Relaxed surfaces of GaGeIr2O8 (Immm)

Miller indices refer to the conventional cell with roughly a = 6.3 Å, b = 6.3 Å, c = 6.2 Å. A slab's termination, or an adsorbate's site, needn't be the most stable one. Unless it was free, the lattice is the bulk crystal's, which may come from another functional.

A (100) slab (4 Ga, 4 Ge, 8 Ir and 32 O atoms), relaxed in RPBE:
48
Lattice="6.1995 0 0 0 6.4317 0 0 0 26.6312" pbc="T T F"
O 3.1 3.216 7.089
O 0 3.216 7.168
O 1.604 1.184 8.273
O 4.596 1.184 8.273
Ir 1.578 3.216 8.308
Ir 4.622 3.216 8.308
O 1.604 5.248 8.273
O 4.596 5.248 8.273
Ga 0 0 8.554
Ge 3.1 0 8.6
O 0 3.216 9.598
O 3.1 3.216 9.579
O 3.1 0 10.449
O 0 0 10.469
Ge 0 3.216 11.629
Ga 3.1 3.216 11.621
Ir 1.525 0 11.734
Ir 4.675 0 11.734
O 1.508 1.991 11.657
O 4.692 1.991 11.657
O 1.508 4.441 11.657
O 4.692 4.441 11.657
O 0 0 12.975
O 3.1 0 12.988
O 0 3.216 13.643
O 3.1 3.216 13.657
Ir 1.575 3.216 14.898
Ir 4.624 3.216 14.898
Ga 0 0 15.011
Ge 3.1 0 15.002
O 1.592 1.225 14.974
O 4.608 1.225 14.974
O 1.592 5.207 14.974
O 4.608 5.207 14.974
O 0 3.216 16.182
O 3.1 3.216 16.162
O 3.1 0 17.033
O 0 0 17.053
Ge 0 3.216 18.031
Ga 3.1 3.216 18.078
Ir 1.522 0 18.323
Ir 4.677 0 18.323
O 1.496 2.032 18.358
O 4.703 2.032 18.358
O 1.496 4.4 18.358
O 4.703 4.4 18.358
O 0 0 19.543
O 3.1 0 19.463

A (100) slab with O added as an adsorbate (4 Ga, 4 Ge, 8 Ir and 33 O atoms, net moment 1.9 μB), relaxed in RPBE with the first 34 atoms held:
49
Lattice="6.1995 0 0 0 6.4317 0 0 0 26.6312" pbc="T T F"
O 3.1 3.216 5.838
O 0 3.216 5.918
O 1.604 1.184 7.023
O 4.596 1.184 7.023
O 1.604 5.248 7.023
O 4.596 5.248 7.023
Ir 1.578 3.216 7.058
Ir 4.622 3.216 7.058
Ga 0 0 7.304
Ge 3.1 0 7.35
O 0 3.216 8.348
O 3.1 3.216 8.328
O 0 0 9.219
O 3.1 0 9.199
O 1.508 1.991 10.407
O 4.692 1.991 10.408
Ge 0 3.216 10.379
Ga 3.1 3.216 10.37
O 1.508 4.441 10.407
O 4.692 4.441 10.408
Ir 1.525 0 10.484
Ir 4.675 0 10.484
O 0 0 11.725
O 3.1 0 11.738
O 0 3.216 12.393
O 3.1 3.216 12.406
Ir 1.575 3.216 13.647
Ir 4.624 3.216 13.647
O 1.592 1.225 13.724
O 4.608 1.225 13.724
O 1.592 5.207 13.724
O 4.608 5.207 13.724
Ga 0 0 13.761
Ge 3.1 0 13.752
O 0 3.216 14.936
O 3.1 3.216 14.871
O 3.1 6.429 15.724
O 0 6.43 15.777
Ga 3.099 3.216 16.79
Ir 1.541 -0.001 17.027
O 1.557 1.989 16.964
O 4.642 1.989 16.963
Ge 0 3.215 17.005
O 1.557 4.44 16.969
O 4.642 4.44 16.968
Ir 4.658 6.431 17.027
O 3.1 0.001 18.196
O 6.199 0 18.206
O 0 3.207 18.81

A (100) slab with O added as an adsorbate (4 Ga, 4 Ge, 8 Ir and 33 O atoms, net moment 0.6 μB), relaxed in RPBE with the first 34 atoms held:
49
Lattice="6.1995 0 0 0 6.4317 0 0 0 26.6312" pbc="T T F"
O 3.1 3.216 5.838
O 0 3.216 5.918
O 1.604 1.184 7.023
O 4.596 1.184 7.023
O 1.604 5.248 7.023
O 4.596 5.248 7.023
Ir 1.578 3.216 7.058
Ir 4.622 3.216 7.058
Ga 0 0 7.304
Ge 3.1 0 7.35
O 0 3.216 8.348
O 3.1 3.216 8.328
O 0 0 9.219
O 3.1 0 9.199
O 1.508 1.991 10.407
O 4.692 1.991 10.408
Ge 0 3.216 10.379
Ga 3.1 3.216 10.37
O 1.508 4.441 10.407
O 4.692 4.441 10.408
Ir 1.525 0 10.484
Ir 4.675 0 10.484
O 0 0 11.725
O 3.1 0 11.738
O 0 3.216 12.393
O 3.1 3.216 12.406
Ir 1.575 3.216 13.647
Ir 4.624 3.216 13.647
O 1.592 1.225 13.724
O 4.608 1.225 13.724
O 1.592 5.207 13.724
O 4.608 5.207 13.724
Ga 0 0 13.761
Ge 3.1 0 13.752
O 0.014 3.202 14.918
O 3.103 3.215 14.912
O 6.125 0.043 15.835
O 3.103 0.055 15.819
Ge 0.063 3.289 16.759
Ga 3.149 3.319 16.821
O 4.783 4.445 16.955
Ir 1.522 0.122 17.079
Ir 4.722 0.053 17.141
O 1.54 2.129 17.118
O 4.762 2.088 17.15
O 1.538 4.5 17.105
O 0.092 0.078 18.333
O 3.028 0.417 18.417
O 3.754 5.731 18.789

A (100) slab with O added as an adsorbate (4 Ga, 4 Ge, 8 Ir and 33 O atoms), relaxed in RPBE with the first 34 atoms held:
49
Lattice="6.1995 0 0 0 6.4317 0 0 0 26.6312" pbc="T T F"
O 3.1 3.216 5.838
O 0 3.216 5.918
O 1.604 1.184 7.023
O 4.596 1.184 7.023
O 1.604 5.248 7.023
O 4.596 5.248 7.023
Ir 1.578 3.216 7.058
Ir 4.622 3.216 7.058
Ga 0 0 7.304
Ge 3.1 0 7.35
O 0 3.216 8.348
O 3.1 3.216 8.328
O 0 0 9.219
O 3.1 0 9.199
O 1.508 1.991 10.407
O 4.692 1.991 10.408
Ge 0 3.216 10.379
Ga 3.1 3.216 10.37
O 1.508 4.441 10.407
O 4.692 4.441 10.408
Ir 1.525 0 10.484
Ir 4.675 0 10.484
O 0 0 11.725
O 3.1 0 11.738
O 0 3.216 12.393
O 3.1 3.216 12.406
Ir 1.575 3.216 13.647
Ir 4.624 3.216 13.647
O 1.592 1.225 13.724
O 4.608 1.225 13.724
O 1.592 5.207 13.724
O 4.608 5.207 13.724
Ga 0 0 13.761
Ge 3.1 0 13.752
O 0 3.216 14.934
O 3.1 3.216 14.909
O 3.1 0 15.704
O 0 0 15.897
Ge 0 3.216 16.767
Ga 3.1 3.216 16.815
Ir 1.585 0 17.123
Ir 4.615 0 17.123
O 1.514 2.028 17.098
O 4.686 2.028 17.098
O 1.514 4.404 17.098
O 4.686 4.404 17.098
O 3.1 0 18.288
O 0.677 0 18.802
O 5.522 0 18.802

A (100) slab with Cl added as an adsorbate (1 Cl, 4 Ga, 4 Ge, 8 Ir and 32 O atoms), relaxed in RPBE with the first 34 atoms held:
49
Lattice="6.1995 0 0 0 6.4317 0 0 0 26.6312" pbc="T T F"
O 3.1 3.216 5.838
O 0 3.216 5.918
O 1.604 1.184 7.023
O 4.596 1.184 7.023
O 1.604 5.248 7.023
O 4.596 5.248 7.023
Ir 1.578 3.216 7.058
Ir 4.622 3.216 7.058
Ga 0 0 7.304
Ge 3.1 0 7.35
O 0 3.216 8.348
O 3.1 3.216 8.328
O 0 0 9.219
O 3.1 0 9.199
O 1.508 1.991 10.407
O 4.692 1.991 10.408
Ge 0 3.216 10.379
Ga 3.1 3.216 10.37
O 1.508 4.441 10.407
O 4.692 4.441 10.408
Ir 1.525 0 10.484
Ir 4.675 0 10.484
O 0 0 11.725
O 3.1 0 11.738
O 0 3.216 12.393
O 3.1 3.216 12.406
Ir 1.575 3.216 13.647
Ir 4.624 3.216 13.647
O 1.592 1.225 13.724
O 4.608 1.225 13.724
O 1.592 5.207 13.724
O 4.608 5.207 13.724
Ga 0 0 13.761
Ge 3.1 0 13.752
O 0 3.216 14.921
O 3.1 3.216 14.875
O 3.1 0 15.732
O 0 0 15.773
Ga 3.1 3.216 16.788
Ir 1.536 0 17.025
Ir 4.663 0 17.025
O 1.542 2.001 16.984
O 4.658 2.001 16.984
O 1.542 4.431 16.984
O 4.658 4.431 16.984
Ge 0 3.216 17.091
O 0 0 18.216
O 3.1 0 18.187
Cl 0 3.216 19.321

A (100) slab with Cl added as an adsorbate (1 Cl, 4 Ga, 4 Ge, 8 Ir and 32 O atoms, net moment 1 μB), relaxed in RPBE with the first 34 atoms held:
49
Lattice="6.1995 0 0 0 6.4317 0 0 0 26.6312" pbc="T T F"
O 3.1 3.216 5.838
O 0 3.216 5.918
O 1.604 1.184 7.023
O 4.596 1.184 7.023
O 1.604 5.248 7.023
O 4.596 5.248 7.023
Ir 1.578 3.216 7.058
Ir 4.622 3.216 7.058
Ga 0 0 7.304
Ge 3.1 0 7.35
O 0 3.216 8.348
O 3.1 3.216 8.328
O 0 0 9.219
O 3.1 0 9.199
O 1.508 1.991 10.407
O 4.692 1.991 10.408
Ge 0 3.216 10.379
Ga 3.1 3.216 10.37
O 1.508 4.441 10.407
O 4.692 4.441 10.408
Ir 1.525 0 10.484
Ir 4.675 0 10.484
O 0 0 11.725
O 3.1 0 11.738
O 0 3.216 12.393
O 3.1 3.216 12.406
Ir 1.575 3.216 13.647
Ir 4.624 3.216 13.647
O 1.592 1.225 13.724
O 4.608 1.225 13.724
O 1.592 5.207 13.724
O 4.608 5.207 13.724
Ga 0 0 13.761
Ge 3.1 0 13.752
O 0 3.216 14.901
O 3.1 3.216 14.881
O 0 0 15.773
O 3.1 0 15.764
Ge 0 3.216 16.754
Ir 1.518 0 17.047
Ir 4.682 0 17.047
O 1.474 2.016 17.032
O 4.726 2.016 17.032
O 1.474 4.416 17.032
O 4.726 4.416 17.032
Ga 3.101 3.216 17.387
O 3.1 0 18.172
O 0 0 18.266
Cl 3.1 3.216 19.585
